Relaxed point defects in Sr3Sn2O7 (Cmcm)

Each is one defect in a periodic cell, named by the atoms that it adds and removes. Nearby atoms may have rearranged, and its site needn't be the most stable one. Unless it was free, the lattice is the bulk crystal's, which may come from another functional.

One interstitial Sr atom (O56Sn16Sr25, charge +2), loosely relaxed in r2SCAN:
97
Lattice="0 -11.5955 0 10.2691 2.8989 -5.7226 10.2691 -2.8989 5.7226" pbc="T T T"
Sr 10.271 -7.294 -4.408
Sr 10.296 -1.476 -4.404
Sn 8.201 -4.364 -4.294
Sn 12.223 -4.357 -4.258
Sn 8.304 1.373 -4.32
Sn 12.322 1.43 -4.319
O 10.204 -4.736 -4.152
O 10.309 1.117 -4.2
O 8.37 -8.562 -3.07
O 12.081 -8.584 -3.023
O 8.442 -2.77 -2.982
O 12.012 -2.763 -3
Sr 5.272 -5.797 -2.908
O 12.563 0.127 -2.766
O 12.484 -5.659 -2.749
O 7.728 -5.631 -2.72
O 8.055 0.153 -2.723
O 10.19 -6.92 -1.619
O 16.544 -10.469 -1.514
Sr 10.29 -10.111 -1.546
Sn 8.185 -7.234 -1.48
Sn 12.214 -7.229 -1.517
O 16.53 -4.574 -1.461
Sr 10.304 -4.359 -1.498
O 14.32 -1.747 -1.478
Sr 16.712 -1.478 -1.454
Sn 12.305 -1.425 -1.459
O 10.307 -1.043 -1.451
O 4.056 -10.353 -1.386
Sr 14.122 -10.043 -1.44
O 6.146 -7.551 -1.413
O 14.285 -7.417 -1.44
Sr 16.73 -7.145 -1.408
Sr 14.111 -4.262 -1.438
O 6.269 -1.606 -1.352
Sn 8.316 -1.399 -1.44
Sr 6.462 -10.12 -1.319
Sr 3.857 -1.338 -1.325
O 4.182 -4.626 -1.168
Sr 3.749 -7.492 -1.015
Sr 6.583 -4.002 -1.03
O 8.529 -8.796 -0.167
O 1.762 -5.983 -0.158
O 18.8 -5.977 -0.154
O 1.745 -0.166 -0.169
O 18.783 -0.173 -0.177
O 12.042 -8.756 -0.136
O 8.622 -2.976 -0.09
O 11.992 -2.965 -0.114
O 12.234 -5.825 -0.005
O 18.316 -8.866 0.129
O 8.105 -5.891 0.108
O 2.18 -3.053 0.107
O 18.531 -3.117 0.132
O 8.171 -0.108 0.145
O 12.486 -0.105 0.105
O 2.151 -8.882 0.189
Sr 16.824 -10.606 1.028
O 14.454 -9.964 1.143
Sr 13.978 -6.974 1.069
O 14.307 -4.168 1.227
O 16.518 -1.416 1.222
Sr 10.287 -7.285 1.347
O 16.42 -6.93 1.316
Sr 10.321 -1.377 1.314
O 4.074 -1.161 1.35
Sn 8.291 -10.121 1.411
Sn 12.397 -10.131 1.401
O 6.25 -9.878 1.372
O 4.024 -7.024 1.447
Sn 12.278 -4.317 1.416
Sr 14.099 -1.55 1.421
O 10.35 -10.341 1.549
Sr 3.854 -10.204 1.526
Sr 6.47 -7.297 1.516
Sr 3.861 -4.416 1.498
Sn 8.337 -4.339 1.477
Sr 16.726 -4.35 1.453
O 6.3 -4.027 1.459
Sr 6.479 -1.431 1.529
O 10.312 -4.74 1.604
O 8.481 -8.552 2.696
O 12.532 -8.516 2.656
O 8.616 -2.73 2.7
O 12.118 -2.747 2.709
O 8.084 -11.428 2.986
O 12.564 -11.44 2.988
O 8.098 -5.681 2.995
O 12.656 -5.684 2.951
O 10.366 -7.046 4.149
Sn 8.313 -13.035 4.229
Sr 10.276 -10.137 4.178
Sr 10.306 -4.44 4.219
Sn 12.29 -13.057 4.281
O 10.302 -12.656 4.319
Sn 8.306 -7.274 4.271
Sn 12.412 -7.266 4.269

One interstitial Sn atom (O56Sn17Sr24, charge +4), loosely relaxed in r2SCAN:
97
Lattice="0 -11.5955 0 10.2691 2.8989 -5.7226 10.2691 -2.8989 5.7226" pbc="T T T"
O 10.239 -4.806 -4.35
O 10.273 1.148 -4.415
Sn 12.276 1.443 -4.355
Sr 10.326 -7.345 -4.277
Sn 8.237 -4.393 -4.303
Sn 12.293 -4.407 -4.267
Sr 10.276 -1.452 -4.275
Sn 8.28 1.391 -4.297
O 12.76 -5.913 -2.862
O 7.927 -5.833 -2.886
O 8.359 -2.948 -2.896
O 8.171 -0.057 -2.876
O 12.288 -0.089 -2.947
O 8.547 -8.769 -2.822
O 12.106 -8.755 -2.82
O 11.969 -3.02 -2.81
Sr 16.802 -6.765 -1.888
Sr 13.912 -10.344 -1.705
O 10.318 -6.826 -1.582
O 14.296 -1.622 -1.563
Sr 10.269 -10.214 -1.469
O 4.044 -4.567 -1.484
O 16.491 -4.418 -1.535
Sr 14.067 -4.202 -1.455
O 4.045 -10.459 -1.401
Sr 6.448 -10.198 -1.368
O 6.292 -7.616 -1.354
Sn 8.335 -7.256 -1.391
Sn 12.306 -7.267 -1.414
Sr 10.228 -4.315 -1.377
O 6.21 -1.671 -1.398
Sn 8.234 -1.469 -1.437
Sn 12.263 -1.485 -1.448
Sr 3.816 -1.379 -1.433
Sr 16.711 -1.435 -1.437
O 10.259 -1.221 -1.359
O 14.554 -7.751 -1.257
Sr 3.868 -7.142 -1.271
Sr 6.45 -4.278 -1.346
O 16.315 -10.289 -1.218
O 18.658 -5.872 -0.056
O 1.762 -11.578 -0.032
O 12.523 -11.581 -0.007
O 18.659 -11.534 0.041
O 2.257 -8.7 0
O 8.73 -8.702 -0.005
O 12.021 -8.699 -0.003
Sn 15.803 -8.699 -0.004
O 17.916 -8.706 0.006
O 1.761 -5.821 0.026
O 8.107 -5.797 -0.001
O 12.526 -5.817 0.006
O 2.286 -2.901 -0.001
O 8.452 -2.904 -0.006
O 12.156 -2.901 -0.003
O 18.287 -2.906 0.004
O 8.106 -0.011 0.008
O 14.555 -9.647 1.249
O 16.315 -7.104 1.205
Sr 3.867 -10.255 1.27
Sr 6.45 -1.523 1.348
Sn 8.334 -10.138 1.389
Sn 12.305 -10.128 1.411
O 6.291 -9.781 1.351
Sr 6.448 -7.197 1.369
O 4.045 -6.936 1.398
O 10.259 -4.58 1.355
Sr 3.816 -4.42 1.432
Sr 16.71 -4.365 1.44
Sn 8.236 -4.331 1.435
Sn 12.263 -4.316 1.445
O 6.21 -4.131 1.395
Sr 10.228 -1.486 1.369
Sr 10.269 -7.181 1.46
Sr 14.067 -1.596 1.452
O 16.491 -1.377 1.528
O 4.044 -1.235 1.482
O 10.317 -10.569 1.583
O 14.296 -4.177 1.561
Sr 13.916 -7.054 1.703
Sr 16.803 -10.625 1.886
O 8.543 -8.618 2.811
O 12.106 -8.639 2.814
O 11.968 -2.779 2.805
O 7.928 -11.551 2.893
O 12.76 -11.481 2.861
O 8.175 -5.731 2.885
O 12.29 -5.71 2.945
O 8.361 -2.841 2.882
Sn 8.238 -13.003 4.299
Sn 12.293 -12.989 4.264
Sr 10.324 -10.05 4.27
Sn 8.281 -7.191 4.294
Sr 10.276 -4.348 4.269
O 10.24 -12.59 4.352
Sn 12.277 -7.245 4.351
O 10.274 -6.949 4.414

One interstitial Sn atom (O56Sn17Sr24, charge +2), loosely relaxed in r2SCAN:
97
Lattice="0 -11.5955 0 10.2691 2.8989 -5.7226 10.2691 -2.8989 5.7226" pbc="T T T"
O 10.322 -4.761 -4.29
Sn 12.315 -4.352 -4.266
O 10.356 1.179 -4.324
Sn 8.322 1.493 -4.272
Sr 10.324 -7.304 -4.161
Sn 8.359 -4.382 -4.184
Sr 10.323 -1.36 -4.203
Sn 12.395 1.483 -4.248
O 12.602 -5.979 -2.992
O 7.923 -5.913 -2.951
O 8.147 -0.077 -2.965
O 12.62 -0.125 -2.956
O 8.53 -8.794 -2.725
O 12.129 -3.069 -2.688
O 8.593 -3.026 -2.724
O 12.089 -8.886 -2.645
O 10.282 -6.866 -1.562
O 10.324 -1.105 -1.599
Sr 6.484 -10.077 -1.474
Sr 3.864 -7.191 -1.52
Sn 8.338 -1.439 -1.452
Sr 3.847 -1.341 -1.517
O 4.042 -10.364 -1.448
Sn 12.28 -7.263 -1.398
Sn 8.277 -7.244 -1.406
O 4.092 -4.661 -1.355
Sr 6.467 -4.312 -1.442
Sr 14.106 -4.286 -1.429
O 6.289 -1.709 -1.447
Sn 12.3 -1.477 -1.402
Sr 16.719 -1.384 -1.416
O 16.449 -10.449 -1.301
Sr 10.254 -10.147 -1.318
O 6.251 -7.543 -1.343
Sr 10.322 -4.343 -1.26
O 14.322 -1.675 -1.251
Sr 13.945 -10.285 -1.195
O 14.245 -7.635 -1.124
O 16.551 -4.469 -1.071
Sn 16.867 -6.604 -0.75
O 2.186 -8.51 -0.174
O 8.166 -11.483 -0.121
O 18.326 -8.5 -0.104
O 8.121 -5.684 -0.102
O 12.47 -5.669 -0.103
O 2.324 -2.743 -0.08
O 18.469 -2.702 -0.108
O 12.287 -11.524 -0.032
O 1.806 -11.414 0.147
O 8.582 -8.589 0.135
O 18.733 -5.71 0.095
O 8.581 -2.802 0.1
O 11.988 -2.803 0.145
O 18.793 -11.404 0.16
O 11.924 -8.607 0.171
O 1.743 -5.633 0.189
Sr 3.794 -9.97 1.041
Sr 6.515 -1.71 1.062
O 6.217 -9.871 1.246
Sr 6.468 -7.313 1.293
O 6.245 -4.1 1.33
Sr 16.701 -10.265 1.369
O 14.281 -9.934 1.429
Sr 14.088 -7.344 1.398
O 4.08 -7.031 1.437
O 16.565 -6.792 1.38
Sr 3.862 -4.472 1.36
Sr 14.104 -1.506 1.408
Sn 8.235 -10.136 1.471
Sn 12.226 -10.143 1.502
O 10.277 -4.736 1.474
Sn 8.279 -4.366 1.461
Sn 12.289 -4.358 1.469
Sr 16.689 -4.183 1.514
O 14.307 -4.032 1.51
Sr 10.27 -1.421 1.526
O 16.54 -1.239 1.476
O 4.148 -1.014 1.456
O 10.221 -10.478 1.63
Sr 10.286 -7.263 1.556
O 7.907 -11.823 2.646
O 12.499 -11.716 2.746
O 7.928 -5.899 2.763
O 12.565 -5.917 2.775
O 12.077 -8.796 3.035
O 8.452 -8.723 2.993
O 8.453 -3.04 3.023
O 12.016 -3.02 3.012
Sr 5.531 -11.374 3.074
O 10.233 -12.667 4.194
O 10.325 -6.85 4.249
Sn 8.225 -13.015 4.304
Sn 12.252 -13.02 4.264
Sn 12.345 -7.221 4.338
Sn 8.33 -7.133 4.3
Sr 10.283 -10.119 4.392
Sr 10.309 -4.283 4.431

One interstitial Sn atom (O56Sn17Sr24, charge +3, atomic moments summing to 0.8 μB), loosely relaxed in r2SCAN:
97
Lattice="0 -11.5955 0 10.2691 2.8989 -5.7226 10.2691 -2.8989 5.7226" pbc="T T T"
O 10.31 -4.797 -4.378
Sn 12.304 -4.346 -4.274
O 10.357 1.222 -4.312
Sn 8.317 1.5 -4.272
Sn 8.372 -4.375 -4.179
Sr 10.339 -1.343 -4.18
Sn 12.408 1.486 -4.248
Sr 10.346 -7.331 -4.12
O 7.968 -5.953 -3.004
O 12.578 -5.974 -2.996
O 8.177 -0.114 -3.01
O 12.612 -0.119 -2.953
O 8.535 -8.83 -2.677
O 8.598 -3.068 -2.686
O 12.089 -3.071 -2.693
O 12.212 -8.874 -2.622
O 10.325 -1.096 -1.59
O 4.027 -10.354 -1.462
Sr 6.471 -10.087 -1.49
Sr 3.868 -7.191 -1.531
O 10.308 -6.917 -1.518
Sr 6.478 -4.32 -1.452
O 6.296 -1.705 -1.47
Sn 8.345 -1.439 -1.458
Sr 16.701 -1.367 -1.459
Sr 3.841 -1.332 -1.513
O 6.261 -7.531 -1.356
Sn 8.288 -7.252 -1.396
Sn 12.341 -7.237 -1.396
O 4.1 -4.644 -1.36
Sr 14.085 -4.297 -1.439
Sn 12.293 -1.481 -1.399
O 16.443 -10.452 -1.305
Sr 10.275 -10.135 -1.313
O 14.314 -1.677 -1.257
Sr 13.951 -10.304 -1.178
Sr 10.32 -4.355 -1.232
O 14.396 -7.447 -1.126
O 16.532 -4.582 -1.066
Sn 16.943 -6.604 -0.751
O 8.187 -11.453 -0.154
O 2.203 -8.499 -0.182
O 18.21 -8.357 -0.238
O 18.447 -2.661 -0.157
O 8.13 -5.654 -0.139
O 12.459 -5.668 -0.086
O 2.282 -2.743 -0.084
O 12.27 -11.517 -0.028
O 8.579 -2.789 0.119
O 11.988 -2.799 0.15
O 1.81 -11.411 0.155
O 18.775 -11.335 0.21
O 12.047 -8.592 0.154
O 8.569 -8.534 0.226
O 18.722 -5.655 0.151
O 1.741 -5.626 0.184
Sr 3.784 -9.966 1.032
Sr 6.507 -1.732 1.031
O 6.198 -9.897 1.228
Sr 6.442 -7.317 1.26
O 16.569 -6.808 1.328
Sr 16.689 -10.284 1.387
O 14.29 -9.958 1.44
Sr 14.099 -7.331 1.429
Sr 3.856 -4.472 1.362
O 6.249 -4.125 1.367
Sr 14.095 -1.499 1.426
O 4.161 -1.037 1.42
Sn 8.211 -10.154 1.464
Sn 12.237 -10.139 1.505
Sr 10.351 -7.233 1.507
O 4.067 -7.025 1.461
O 10.277 -4.735 1.467
Sn 8.282 -4.378 1.465
Sn 12.288 -4.34 1.48
Sr 16.677 -4.182 1.525
O 14.3 -4.023 1.536
Sr 10.271 -1.398 1.521
O 16.54 -1.25 1.499
O 10.21 -10.389 1.648
O 7.896 -11.876 2.599
O 12.454 -11.716 2.745
O 7.939 -5.984 2.716
O 12.547 -5.906 2.782
Sr 5.52 -11.405 3.043
O 12.108 -8.785 3.022
O 11.987 -3.008 3.02
O 8.461 -3.093 3.065
O 8.19 -8.927 3.206
O 10.208 -12.639 4.223
O 10.311 -6.913 4.186
Sn 8.215 -13.029 4.287
Sn 12.235 -13.014 4.273
Sn 12.349 -7.223 4.335
Sn 8.327 -7.132 4.308
Sr 10.315 -10.105 4.392
Sr 10.325 -4.301 4.431

O in place of one Sr atom (O57Sn16Sr23, charge -2), loosely relaxed in r2SCAN:
96
Lattice="0 -11.5955 0 10.2691 2.8989 -5.7226 10.2691 -2.8989 5.7226" pbc="T T T"
O 10.263 -4.688 -4.386
Sn 12.324 -4.352 -4.301
Sn 8.231 -4.326 -4.318
O 10.234 1.079 -4.324
Sn 8.216 1.456 -4.286
Sn 12.241 1.512 -4.284
Sr 10.345 -7.212 -4.176
Sr 10.281 -1.452 -4.181
O 8.064 -5.969 -3.065
O 8.006 -0.183 -3.065
O 12.575 -0.049 -2.974
O 12.457 -5.827 -2.919
O 11.996 -2.977 -2.755
O 8.473 -8.869 -2.681
O 11.964 -8.848 -2.695
O 8.565 -3.062 -2.697
Sr 16.52 -7.281 -1.858
O 4.03 -10.449 -1.678
O 10.287 -1.031 -1.552
Sn 12.323 -7.229 -1.456
Sr 3.829 -7.143 -1.511
O 10.283 -6.884 -1.531
Sr 14.084 -4.288 -1.535
Sr 6.426 -4.25 -1.523
Sr 3.825 -1.354 -1.537
Sn 8.273 -1.433 -1.46
Sr 16.675 -1.353 -1.545
Sr 6.356 -10.045 -1.371
Sr 14.116 -10.03 -1.368
O 6.224 -7.486 -1.37
Sn 8.262 -7.226 -1.446
O 16.472 -4.697 -1.414
O 4.026 -4.592 -1.369
Sr 10.31 -4.35 -1.352
O 6.239 -1.719 -1.39
O 14.311 -1.747 -1.38
Sn 12.297 -1.417 -1.437
Sr 10.261 -10.104 -1.317
O 16.508 -10.458 -1.249
O 14.291 -7.51 -1.115
O 8.085 -11.424 -0.196
O 2.178 -8.446 -0.222
O 18.233 -8.435 -0.226
O 8.056 -5.601 -0.193
O 18.258 -2.705 -0.193
O 12.509 -11.466 -0.102
O 12.441 -5.639 -0.121
O 2.16 -2.725 -0.141
O 1.657 -11.49 0.089
O 11.981 -8.568 0.135
O 8.614 -8.498 0.133
O 1.723 -5.623 0.139
O 8.567 -2.724 0.141
O 11.989 -2.75 0.122
O 18.832 -11.398 0.194
O 18.797 -5.568 0.194
O 4.023 -1.461 1.096
Sr 16.701 -10.212 1.347
O 6.338 -9.759 1.35
Sr 6.369 -7.331 1.297
Sr 16.675 -4.41 1.3
Sr 3.832 -4.335 1.319
Sr 6.472 -1.464 1.251
O 10.278 -10.52 1.359
Sn 8.296 -10.117 1.403
Sr 14.11 -7.278 1.368
O 10.246 -4.706 1.395
Sn 8.24 -4.335 1.42
Sn 12.264 -4.33 1.434
O 6.226 -4.014 1.448
Sr 14.089 -1.517 1.407
Sn 12.282 -10.133 1.45
O 14.31 -9.841 1.521
Sr 10.28 -7.226 1.535
O 4.036 -6.797 1.48
O 14.294 -4.065 1.468
O 16.471 -1.134 1.454
O 16.49 -6.916 1.62
Sr 10.288 -1.453 1.584
O 4.501 -12.1 2.164
O 8.042 -11.762 2.677
O 12.448 -11.715 2.727
O 7.974 -5.956 2.676
O 12.498 -5.916 2.728
O 8.57 -8.843 3.016
O 12.003 -8.804 3.006
O 8.497 -3.036 3.025
O 11.962 -3.011 2.988
O 10.237 -6.841 4.204
Sn 8.243 -13.009 4.316
Sn 12.329 -13.018 4.348
O 10.265 -12.665 4.255
Sn 8.219 -7.246 4.276
Sn 12.259 -7.21 4.303
Sr 10.27 -10.132 4.417
Sr 10.252 -4.302 4.414

O in place of one Sr atom (O57Sn16Sr23, charge -4), loosely relaxed in r2SCAN:
96
Lattice="0 -11.5955 0 10.2691 2.8989 -5.7226 10.2691 -2.8989 5.7226" pbc="T T T"
O 10.267 -4.218 -4.581
O 10.248 0.997 -4.39
Sn 8.286 -4.388 -4.321
Sn 8.261 1.444 -4.29
Sn 12.242 1.431 -4.305
Sr 10.319 -1.648 -4.231
Sn 12.333 -4.638 -4.116
O 11.232 -5.937 -2.968
O 7.967 -0.164 -3.023
O 12.481 -0.177 -3.027
O 8.01 -5.867 -2.931
O 13.705 -5.869 -2.914
O 8.443 -8.931 -2.661
O 12.161 -8.886 -2.722
O 12.117 -3.073 -2.706
O 8.495 -3.043 -2.715
Sn 12.333 -7.094 -1.686
Sr 6.433 -10.08 -1.55
Sr 16.578 -7.17 -1.56
Sr 6.415 -4.288 -1.588
O 4.02 -10.457 -1.505
O 16.483 -10.415 -1.453
Sr 14.072 -10.109 -1.481
O 6.207 -7.533 -1.473
Sn 8.265 -7.267 -1.457
O 4.043 -4.549 -1.494
Sr 3.785 -1.416 -1.538
Sn 8.24 -1.446 -1.451
Sr 16.709 -1.327 -1.51
O 10.252 -1.061 -1.519
Sr 3.793 -7.111 -1.413
O 16.459 -4.62 -1.42
Sr 10.204 -4.483 -1.354
O 6.194 -1.742 -1.4
Sn 12.267 -1.449 -1.443
Sr 10.323 -9.979 -1.311
Sr 14.142 -4.15 -1.339
O 14.316 -1.643 -1.307
O 14.302 -7.731 -1.14
O 10.22 -7.16 -1.018
O 18.227 -8.529 -0.188
O 12.503 -5.637 -0.186
O 2.2 -2.779 -0.163
O 18.244 -2.756 -0.156
O 7.995 -11.483 -0.147
O 12.457 -11.493 -0.122
O 2.266 -8.633 -0.128
O 7.925 -5.665 -0.141
O 18.645 -11.56 0.041
O 1.813 -5.652 0.037
O 1.858 -0.042 -0.036
O 12.066 -8.623 0.131
O 18.619 -5.601 0.144
O 8.481 -2.757 0.139
O 11.985 -2.75 0.133
O 8.291 -8.6 0.172
O 4.022 -6.805 1.139
Sr 3.841 -10.383 1.172
O 10.233 -10.486 1.322
Sr 14.059 -7.39 1.29
O 10.225 -4.763 1.327
Sr 3.777 -4.42 1.258
Sr 6.418 -1.547 1.35
Sn 8.209 -10.186 1.44
Sn 12.287 -10.155 1.421
Sr 16.75 -10.218 1.396
Sr 6.323 -7.378 1.37
Sr 10.26 -7.335 1.446
Sn 8.206 -4.374 1.418
Sn 12.242 -4.362 1.394
Sr 16.698 -4.445 1.354
O 14.285 -4.04 1.446
Sr 14.089 -1.471 1.393
O 4.037 -1.278 1.42
O 6.177 -9.985 1.498
O 14.337 -9.966 1.515
O 16.492 -6.986 1.503
O 6.187 -4.036 1.518
Sr 10.236 -1.443 1.517
O 16.476 -1.169 1.499
O 8.037 -11.79 2.688
O 12.433 -11.725 2.736
O 7.959 -5.959 2.698
O 12.472 -5.932 2.683
O 11.952 -3.032 2.934
O 8.494 -8.876 3.018
O 11.996 -8.828 2.962
O 8.527 -3.053 2.974
O 10.243 -12.68 4.122
O 10.224 -6.87 4.196
Sn 12.23 -13.064 4.294
Sn 8.253 -13.04 4.312
Sn 8.213 -7.244 4.274
Sn 12.259 -7.238 4.257
Sr 10.317 -10.132 4.432
Sr 10.242 -4.329 4.428

O in place of one Sr atom (O57Sn16Sr23, charge -1, atomic moments summing to 0.9 μB), loosely relaxed in r2SCAN:
96
Lattice="0 -11.5955 0 10.2691 2.8989 -5.7226 10.2691 -2.8989 5.7226" pbc="T T T"
O 10.257 -4.669 -4.379
Sn 12.32 -4.368 -4.306
Sn 8.223 -4.338 -4.313
O 10.203 1.018 -4.332
Sn 8.192 1.446 -4.289
Sn 12.16 1.483 -4.286
Sr 10.335 -7.193 -4.194
Sr 10.247 -1.512 -4.206
O 8.072 -5.96 -3.046
O 7.948 -0.167 -3.041
O 12.674 -0.012 -2.978
O 12.419 -5.815 -2.899
O 11.999 -2.959 -2.783
O 8.491 -8.863 -2.706
O 12.006 -8.858 -2.706
O 8.554 -3.046 -2.719
O 4.025 -10.467 -1.673
Sr 16.573 -7.235 -1.744
Sr 3.846 -1.354 -1.6
O 10.29 -1.005 -1.586
Sr 3.83 -7.168 -1.51
Sn 12.325 -7.226 -1.453
O 10.278 -6.921 -1.502
Sr 6.421 -4.275 -1.523
Sr 14.083 -4.301 -1.528
Sn 8.272 -1.431 -1.467
Sn 12.297 -1.411 -1.453
Sr 16.659 -1.362 -1.541
Sr 6.356 -10.076 -1.388
O 6.221 -7.518 -1.393
Sn 8.252 -7.237 -1.448
O 16.473 -4.681 -1.429
O 4.032 -4.628 -1.402
Sr 10.305 -4.367 -1.373
O 14.302 -1.763 -1.385
O 16.481 -10.44 -1.347
Sr 10.253 -10.086 -1.294
Sr 14.088 -10.015 -1.327
O 6.238 -1.745 -1.345
O 14.295 -7.511 -1.117
O 8.088 -11.45 -0.162
O 2.168 -8.474 -0.207
O 18.227 -8.483 -0.191
O 8.052 -5.629 -0.183
O 18.234 -2.724 -0.178
O 12.49 -11.474 -0.101
O 12.438 -5.658 -0.101
O 2.321 -2.723 -0.086
O 1.646 -11.531 0.074
O 11.984 -8.582 0.12
O 8.565 -8.53 0.13
O 1.734 -5.64 0.124
O 11.971 -2.761 0.095
O 8.588 -2.741 0.121
O 18.807 -11.429 0.164
O 18.767 -5.609 0.156
O 4.084 -1.17 1.24
Sr 6.371 -7.35 1.326
Sr 3.842 -4.412 1.329
Sr 16.663 -4.41 1.284
Sr 6.58 -1.509 1.284
O 10.272 -10.509 1.388
Sr 16.692 -10.197 1.359
Sn 8.285 -10.13 1.421
O 6.311 -9.797 1.391
Sr 14.099 -7.275 1.387
O 10.246 -4.716 1.422
Sn 8.243 -4.353 1.407
Sn 12.257 -4.327 1.426
O 6.226 -4.003 1.42
Sr 14.086 -1.503 1.398
O 16.458 -1.107 1.435
Sn 12.274 -10.134 1.454
O 14.301 -9.841 1.468
Sr 10.275 -7.237 1.523
O 4.036 -6.837 1.467
O 14.287 -4.053 1.46
O 16.483 -6.922 1.583
Sr 10.303 -1.446 1.574
O 4.599 -11.849 2.098
O 8.059 -11.736 2.71
O 12.449 -11.7 2.744
O 7.985 -5.941 2.691
O 12.496 -5.882 2.765
O 8.567 -8.816 3.001
O 11.998 -8.778 2.987
O 8.482 -3.01 2.984
O 11.957 -2.991 2.968
Sn 8.238 -13.015 4.312
Sn 12.325 -13.026 4.347
O 10.264 -12.68 4.279
Sn 8.224 -7.232 4.276
Sn 12.278 -7.203 4.313
O 10.256 -6.823 4.277
Sr 10.27 -10.136 4.397
Sr 10.229 -4.291 4.364

O in place of one Sr atom (O57Sn16Sr23, charge -3, atomic moments summing to 0.9 μB), loosely relaxed in r2SCAN:
96
Lattice="0 -11.5955 0 10.2691 2.8989 -5.7226 10.2691 -2.8989 5.7226" pbc="T T T"
O 10.261 -4.264 -4.534
O 10.244 0.992 -4.388
Sn 8.271 -4.386 -4.317
Sn 8.257 1.445 -4.291
Sn 12.234 1.432 -4.301
Sn 12.325 -4.488 -4.234
Sr 10.28 -1.612 -4.225
O 11.408 -5.991 -3.03
O 7.977 -0.169 -3.023
O 12.477 -0.184 -3.033
O 8.052 -5.876 -2.937
O 13.525 -5.836 -2.909
O 8.45 -8.933 -2.657
O 12.136 -8.911 -2.692
O 12.104 -3.077 -2.707
O 8.486 -3.045 -2.718
Sn 12.302 -7.2 -1.554
Sr 6.419 -4.295 -1.571
O 4.015 -10.449 -1.488
Sr 6.423 -10.083 -1.55
Sr 14.089 -10.135 -1.494
O 6.214 -7.528 -1.478
Sn 8.265 -7.271 -1.462
Sr 16.608 -7.186 -1.542
Sr 3.817 -7.135 -1.456
O 4.036 -4.577 -1.485
Sr 3.779 -1.408 -1.526
Sr 16.716 -1.329 -1.506
O 10.247 -1.075 -1.522
O 16.49 -10.411 -1.445
O 16.448 -4.631 -1.44
Sr 10.233 -4.462 -1.368
O 6.188 -1.745 -1.396
Sn 8.229 -1.451 -1.447
Sn 12.264 -1.445 -1.446
Sr 10.287 -10.05 -1.316
Sr 14.126 -4.141 -1.332
O 14.313 -1.636 -1.318
O 14.303 -7.715 -1.171
O 10.231 -7.085 -1.066
O 7.996 -11.475 -0.15
O 18.248 -8.531 -0.186
O 12.5 -5.645 -0.186
O 2.205 -2.793 -0.154
O 12.445 -11.475 -0.133
O 2.267 -8.606 -0.145
O 7.94 -5.673 -0.14
O 18.239 -2.77 -0.148
O 18.648 -11.567 0.037
O 1.853 -0.035 -0.026
O 12.046 -8.592 0.139
O 1.809 -5.672 0.075
O 18.624 -5.621 0.137
O 8.493 -2.759 0.132
O 11.992 -2.76 0.118
O 8.333 -8.594 0.165
Sr 3.806 -10.366 1.191
O 4.048 -6.804 1.164
O 10.232 -10.484 1.326
Sr 6.36 -7.35 1.345
Sr 14.078 -7.378 1.317
O 10.233 -4.755 1.316
Sr 3.806 -4.388 1.26
Sr 6.417 -1.543 1.346
Sn 8.201 -10.179 1.437
Sn 12.279 -10.154 1.423
Sr 16.754 -10.22 1.382
Sn 8.218 -4.368 1.413
Sn 12.246 -4.365 1.4
Sr 16.694 -4.446 1.354
O 14.285 -4.047 1.436
Sr 14.087 -1.476 1.384
O 4.029 -1.27 1.435
O 6.162 -9.953 1.504
O 14.326 -9.945 1.503
Sr 10.238 -7.316 1.462
O 16.488 -7.002 1.509
O 6.2 -4.038 1.509
Sr 10.24 -1.447 1.515
O 16.474 -1.171 1.505
O 8.029 -11.779 2.693
O 12.445 -11.73 2.726
O 7.989 -5.955 2.701
O 12.468 -5.938 2.691
O 11.961 -3.032 2.934
O 8.491 -8.871 3.013
O 11.99 -8.836 2.975
O 8.529 -3.049 2.97
O 10.245 -12.677 4.117
O 10.228 -6.894 4.227
Sn 12.229 -13.059 4.293
Sn 8.259 -13.045 4.311
Sn 8.205 -7.248 4.276
Sn 12.259 -7.249 4.266
Sr 10.28 -10.143 4.42
Sr 10.241 -4.336 4.426
